Relaxed surfaces of MgHgSe2 (I-42d)

Miller indices refer to the conventional cell with roughly a = 6.0 Å, c = 12.0 Å. A slab's termination, or an adsorbate's site, needn't be the most stable one. Unless it was free, the lattice is the bulk crystal's, which may come from another functional.

A (001) slab (12 Hg, 12 Mg and 24 Se atoms), relaxed in r2SCAN+rVV10 with the first 28 atoms held:
48
Lattice="8.4996 0 0 0 8.4996 0 0 0 32.5412" pbc="T T F"
Se 6.31 0.065 11.715
Se 6.44 4.185 11.715
Se 2.06 4.315 11.715
Se 2.19 8.435 11.715
Hg 2.125 2.125 13.234
Mg 6.375 2.125 13.234
Mg 2.125 6.375 13.234
Hg 6.375 6.375 13.234
Se 8.435 2.06 14.752
Se 4.315 2.19 14.752
Se 4.185 6.31 14.752
Se 0.065 6.44 14.752
Mg 0 0 16.271
Hg 4.25 0 16.271
Hg 0 4.25 16.271
Mg 4.25 4.25 16.271
Se 2.06 0.065 17.789
Se 2.19 4.185 17.789
Se 6.31 4.315 17.789
Se 6.44 8.435 17.789
Mg 2.125 2.125 19.307
Hg 6.375 2.125 19.307
Hg 2.125 6.375 19.307
Mg 6.375 6.375 19.307
Se 4.185 2.06 20.826
Se 0.065 2.19 20.826
Se 8.435 6.31 20.826
Se 4.315 6.44 20.826
Se 0.317 2.142 8.513
Se 3.933 2.108 8.513
Hg 6.375 2.125 8.46
Se 8.413 6.075 8.624
Se 4.336 6.674 8.624
Hg 3.78 4.446 9.724
Hg 0.469 8.304 9.724
Mg 6.375 6.375 10.035
Mg 4.16 0.158 10.214
Mg 0.09 4.091 10.214
Mg 0.278 4.347 22.314
Mg 3.971 8.402 22.314
Mg 6.375 2.125 22.469
Hg 4.644 4.928 22.971
Hg 8.106 7.822 22.971
Se 5.935 0.136 23.957
Se 6.814 4.114 23.957
Se 2.22 5.184 24.001
Se 2.03 7.565 24.001
Hg 6.375 6.375 26.779

A (001) slab (6 Hg, 6 Mg and 12 Se atoms), relaxed in r2SCAN+rVV10:
24
Lattice="6.0101 0 0 0 6.0101 0 0 0 32.5412" pbc="T T F"
Se 1.675 4.889 6.981
Hg 1.901 3.088 8.601
Mg 0.251 5.703 8.833
Se 4.558 4.262 10.039
Se 1.446 1.357 10.363
Mg 0.009 3.014 11.733
Hg 3.459 5.869 11.715
Se 1.575 4.465 13.165
Se 4.553 1.613 13.298
Mg 2.972 3.019 14.748
Hg 0.068 5.949 14.756
Se 1.6 1.503 16.271
Se 4.421 4.508 16.271
Hg 0.068 3.066 17.786
Mg 2.972 5.996 17.794
Se 4.553 1.392 19.243
Se 1.575 4.55 19.376
Hg 3.459 3.147 20.827
Mg 0.009 6.001 20.808
Se 1.446 1.648 22.178
Se 4.558 4.754 22.503
Mg 0.251 3.312 23.708
Hg 1.901 5.927 23.94
Se 1.675 4.127 25.56

A (110) slab (10 Hg, 10 Mg and 20 Se atoms), relaxed in r2SCAN+rVV10 with the first 16 atoms held:
40
Lattice="7.4129 0 0 -2.5401 6.9641 0 0 0 33.574" pbc="T T F"
Se -1.333 6.04 13.535
Hg 3.706 0 13.6
Mg -1.27 3.482 13.6
Se 3.718 2.665 13.665
Hg 0 0 15.725
Se 0.011 2.665 15.66
Mg 2.436 3.482 15.725
Se 2.373 6.04 15.79
Mg 3.706 0 17.849
Se 3.643 2.558 17.784
Hg -1.27 3.482 17.849
Se -1.259 6.147 17.914
Se 2.448 6.147 19.909
Mg 0 0 19.974
Se -0.063 2.558 20.039
Hg 2.436 3.482 19.974
Se -0.075 2.687 6.946
Se 2.195 6.13 7.102
Mg 2.098 3.704 7.723
Hg 6.981 0.237 7.758
Hg -1.191 3.472 9.175
Mg 3.67 0.023 9.254
Se 3.672 2.586 9.324
Se -1.284 6.14 9.461
Se 2.404 6.171 11.368
Mg 7.38 0.012 11.515
Se -0.098 2.579 11.5
Hg 2.403 3.498 11.518
Hg 3.673 0.016 22.056
Mg 6.11 3.494 22.059
Se -1.368 6.062 22.074
Se 3.674 2.689 22.206
Se -0.014 2.658 24.113
Se 2.402 6.068 24.25
Mg 2.4 3.505 24.32
Hg -2.461 6.954 24.399
Hg 5.711 3.719 25.816
Mg 3.368 0.222 25.851
Se 3.465 2.648 26.472
Se -1.345 6.169 26.628

A (102) slab (16 Hg, 16 Mg and 32 Se atoms), relaxed in r2SCAN+rVV10 with the first 18 atoms held:
64
Lattice="6.0101 0 0 0 17.0894 0 0 0 29.403" pbc="T T F"
Se 1.503 8.503 11.563
Hg 0 0.045 13.633
Se 4.416 2.181 13.633
Hg 0 4.317 13.633
Se 4.508 6.518 13.568
Mg 0 8.59 13.633
Se 4.599 10.726 13.633
Mg 0 12.862 13.633
Se 4.508 14.934 13.699
Se 1.503 12.949 15.704
Se 1.594 0.067 15.77
Mg 3.005 2.204 15.77
Se 1.503 4.275 15.835
Hg 3.005 6.476 15.77
Se 1.411 8.612 15.77
Hg 3.005 10.748 15.77
Mg 3.005 15.021 15.77
Se 4.508 2.291 17.84
Se 1.421 4.297 6.931
Se 1.462 8.512 6.992
Se 1.326 12.705 7.127
Se 1.285 17.082 7.064
Mg 2.615 6.388 7.67
Mg 2.598 10.631 7.722
Hg 2.572 2.109 7.788
Hg 2.491 14.913 7.788
Hg 0.091 4.318 9.181
Hg 0.133 8.514 9.248
Mg 5.973 0.008 9.259
Se 4.521 10.685 9.341
Mg 5.972 12.795 9.268
Se 4.438 6.418 9.404
Se 4.581 14.949 9.387
Se 4.541 2.126 9.485
Se 1.459 0.099 11.387
Mg 2.983 2.168 11.526
Se 1.557 4.299 11.463
Mg 2.999 6.417 11.528
Hg 2.983 10.74 11.53
Se 1.364 12.851 11.459
Hg 2.969 14.996 11.537
Hg 5.988 0.053 17.873
Mg 6.004 4.376 17.876
Se 4.562 6.494 17.94
Mg 5.988 8.625 17.877
Hg 5.974 12.887 17.866
Se 4.369 15.032 17.944
Se 4.464 10.694 18.016
Se 1.536 8.668 19.918
Se 1.433 4.375 19.999
Se 1.576 12.933 20.016
Se 1.516 0.108 20.062
Mg 2.968 10.786 20.144
Mg 2.966 15.087 20.135
Hg 3.138 2.28 20.155
Hg 3.096 6.476 20.222
Hg 5.577 8.684 21.615
Hg 5.496 12.97 21.615
Mg 5.603 0.162 21.681
Mg 5.62 4.405 21.733
Se 4.29 10.801 22.339
Se 4.331 15.178 22.276
Se 4.467 2.281 22.411
Se 4.426 6.496 22.472
